Relaxed structures from a DFT study of the aqueous cleavage of the Ga-O bond of [Ga(OH)3-OSi(OH)3]⁻ (a cluster model of a silicate of Ga) by F⁻; 3 further explicit waters

They can include metastable forms and fragments. Learned potentials proposed many of the starting structures.

The reactants' complex (1 F, 1 Ga, 12 H, 10 O and 1 Si atoms, charge -2, singlet), relaxed in B3LYP-D4 in a continuum of water:
25
pbc="F F F"
O -2.389 -1.352 2.511
Si -1.063 -0.689 1.779
O -0.616 0.613 2.668
O 0.031 -1.91 1.897
O -1.375 -0.288 0.248
Ga -0.367 0.389 -1.159
O -0.035 -0.903 -2.464
O -1.413 1.79 -1.813
O 1.314 0.891 -0.547
F 0.756 2.429 1.558
O -1.172 3.662 0.234
O 1.542 -2.942 -1.774
O 2.269 -1.44 0.446
H -3.142 -0.765 2.665
H -0.068 1.34 2.227
H 0.881 -1.779 1.396
H -0.846 -1.177 -2.915
H -1.047 2.15 -2.635
H 1.197 1.503 0.222
H -1.301 3.05 -0.528
H -0.443 3.235 0.753
H 0.941 -2.205 -2.081
H 2.22 -3.019 -2.461
H 2.003 -0.545 0.095
H 2.123 -2.039 -0.323

The products' complex (1 F, 1 Ga, 12 H, 10 O and 1 Si atoms, charge -2, singlet), relaxed in B3LYP-D4 in a continuum of water:
25
pbc="F F F"
O -1.53 1.931 1.644
Si 0.098 1.967 1.326
O 0.597 3.434 1.945
O 0.868 0.902 2.334
O 0.434 1.742 -0.21
Ga -1.769 -1.261 -0.474
O -2.669 -0.395 0.908
O -0.527 -2.514 0.12
O -0.997 -0.034 -1.602
F -3.025 -2.165 -1.478
O 1.741 -1.366 1.1
O 2.48 0.275 -0.995
O 1.007 -1.082 -3.007
H -1.987 1.089 1.376
H 0.214 4.219 1.529
H 1.179 0.057 1.918
H -2.775 -0.965 1.685
H -0.915 -3.137 0.752
H -0.493 0.658 -1.079
H 0.921 -1.808 0.759
H 2.095 -0.871 0.322
H 2.102 -0.195 -1.769
H 1.732 0.88 -0.693
H 1.01 -0.657 -3.877
H 0.208 -0.704 -2.533

An intermediate (1 F, 1 Ga, 12 H, 10 O and 1 Si atoms, charge -2, singlet), relaxed in B3LYP-D4 in a continuum of water:
25
pbc="F F F"
O -0.783 2.317 -2.508
Si -0.698 0.798 -1.862
O 0.688 0.137 -2.448
O -2.035 0.034 -2.438
O -0.715 0.797 -0.247
Ga -1.225 -0.581 0.977
O -2.54 -0.124 2.243
O 0.235 -0.327 2.247
O -0.535 -2.285 0.505
F -2.813 -1.07 -0.267
O 2.601 0.006 1.236
O 1.313 2.466 0.582
O 1.757 -1.702 -0.793
H 0.025 2.85 -2.484
H 1.115 -0.557 -1.872
H -2.48 -0.46 -1.689
H -3.401 -0.22 1.811
H 0.051 0.43 2.82
H -1.162 -2.687 -0.113
H 1.699 -0.143 1.687
H 3.271 -0.25 1.886
H 0.536 1.909 0.331
H 1.972 1.794 0.846
H 2.202 -1.139 -0.119
H 0.921 -1.992 -0.33

A reactant or product on its own (1 Ga, 6 H, 7 O and 1 Si atoms, charge -1, singlet), relaxed in B3LYP-D4 in a continuum of water:
15
pbc="F F F"
O -0.783 2.256 2.008
Si 0.26 1.248 1.227
O 1.456 1.156 2.36
O 0.829 1.956 -0.146
O -0.393 -0.178 0.868
Ga -0.419 -1.133 -0.741
O 0.209 0.119 -1.994
O 0.76 -2.565 -0.74
O -2.202 -1.585 -0.971
H -1.606 2.482 1.551
H 2.235 0.626 2.135
H 0.693 1.386 -0.953
H 0.92 -0.241 -2.544
H 0.363 -3.35 -0.335
H -2.322 -2.179 -1.726
